Relaxed structures: In0.1875Ga0.8125Sb/In0.25Al0.625Ga0.125Sb on In0.125Al0.875Sb(001)

Each layer is strained to the substrate's lattice, and an alloy is one quasirandom cell.

Bulk In0.25Al0.625Ga0.125Sb, strained in its (001) plane (10 Al, 2 Ga, 4 In and 16 Sb atoms), relaxed in r2SCAN+rVV10:
32
Lattice="8.7823 0 0 0 8.7823 0 0 0 12.5607" pbc="T T T"
Al 4.445 0.014 0.767
In 8.734 0.017 0.77
Al 4.431 4.378 0.764
Ga 8.731 4.376 0.764
Sb 2.18 4.391 2.196
Sb 2.282 0.001 2.279
Sb 6.59 4.386 2.375
Sb 6.506 8.78 2.461
In 2.204 2.218 3.946
Al 6.579 2.21 3.944
In 2.201 6.564 3.944
Ga 6.575 6.565 3.949
Sb 4.485 2.206 5.566
Sb 8.69 2.195 5.551
Sb 4.476 6.576 5.576
Sb 8.693 6.586 5.56
Al 4.435 0.01 7.087
Al 8.742 0.009 7.085
Al 4.431 4.382 7.082
Al 8.739 4.382 7.081
Sb 2.203 4.314 8.538
Sb 2.196 0.08 8.563
Sb 6.591 0 8.68
Sb 6.575 4.391 8.655
Al 2.212 2.213 10.183
Al 6.575 2.211 10.191
In 2.214 6.575 10.188
Al 6.572 6.571 10.189
Sb 8.774 2.284 11.689
Sb 4.406 2.196 11.756
Sb 8.692 6.499 11.762
Sb 4.489 6.588 11.83

A superlattice of the two layers (13 Al, 24 Ga, 11 In and 48 Sb atoms), relaxed in r2SCAN:
96
Lattice="8.7823 0 0 0 8.7823 0 0 0 37.3528" pbc="T T T"
Ga 4.421 4.397 0.808
Ga 8.749 4.4 0.813
Ga 4.428 8.774 0.76
In 8.759 8.777 0.801
Sb 2.213 4.4 2.289
Sb 2.312 8.775 2.344
Sb 6.567 4.394 2.357
Sb 6.479 8.781 2.41
Ga 2.255 2.208 3.825
Ga 2.255 6.574 3.839
Ga 6.533 2.208 3.875
Ga 6.533 6.575 3.879
Sb 0.014 2.192 5.252
Sb 0.012 6.59 5.258
Sb 4.382 2.207 5.45
Sb 4.384 6.576 5.456
In 0.007 0.002 6.966
Ga 4.386 0.001 6.977
In 0.007 4.39 6.963
Ga 4.387 4.39 6.971
Sb 2.283 0.001 8.588
Sb 6.502 0.001 8.58
Sb 2.299 4.391 8.57
Sb 6.486 4.391 8.562
Ga 2.249 2.207 10.078
Ga 6.534 2.207 10.078
Ga 2.249 6.576 10.078
Ga 6.534 6.576 10.078
Sb 0.003 2.277 11.505
Sb 0.004 6.506 11.506
Sb 4.389 2.185 11.654
Sb 4.388 6.598 11.655
In 0.009 0.002 13.124
Ga 0.007 4.391 13.103
Ga 4.386 4.391 13.13
Ga 4.386 0.001 13.183
Sb 2.204 4.389 14.642
Sb 6.582 4.39 14.611
Sb 6.516 0.001 14.739
Sb 2.269 0.004 14.77
Ga 2.225 2.237 16.222
Ga 6.562 2.237 16.172
Ga 2.224 6.547 16.209
Ga 6.561 6.546 16.168
Sb 8.763 6.499 17.646
Sb 8.758 2.285 17.659
Sb 4.415 6.56 17.74
Sb 4.423 2.222 17.753
Al 4.425 4.398 19.298
Ga 8.733 4.399 19.25
Al 4.438 8.775 19.252
In 8.737 8.777 19.258
Sb 2.169 4.392 20.706
Sb 2.283 8.781 20.774
Sb 6.599 4.409 20.874
Sb 6.503 8.762 20.943
In 2.201 2.215 22.444
Al 6.58 2.208 22.416
In 2.199 6.566 22.447
Ga 6.578 6.57 22.461
Sb 4.492 2.207 24.05
Sb 8.681 2.194 24.039
Sb 4.474 6.576 24.077
Sb 8.695 6.588 24.065
Al 4.434 0.014 25.576
Al 8.739 0.013 25.576
Al 4.431 4.378 25.575
Al 8.736 4.378 25.575
Sb 2.193 0.082 27.047
Sb 2.202 4.309 27.031
Sb 6.574 4.389 27.149
Sb 6.589 0.001 27.164
Al 2.208 2.207 28.67
Al 6.575 2.205 28.676
In 2.211 6.578 28.677
Al 6.574 6.576 28.674
Sb 4.405 2.182 30.232
Sb 8.769 2.276 30.176
Sb 8.686 6.504 30.254
Sb 4.491 6.601 30.312
Al 4.445 0.018 31.829
In 8.727 0.019 31.834
Al 4.429 4.374 31.771
Ga 8.72 4.371 31.805
Sb 2.192 4.387 33.201
Sb 2.281 0.003 33.341
Sb 6.562 4.372 33.398
Sb 6.502 0.006 33.537
In 2.223 2.244 34.982
Al 6.561 2.234 35.017
In 2.218 6.537 34.971
Ga 6.555 6.537 34.98
Sb 8.69 6.493 36.543
Sb 8.707 2.294 36.569
Sb 4.476 6.559 36.624
Sb 4.468 2.22 36.651
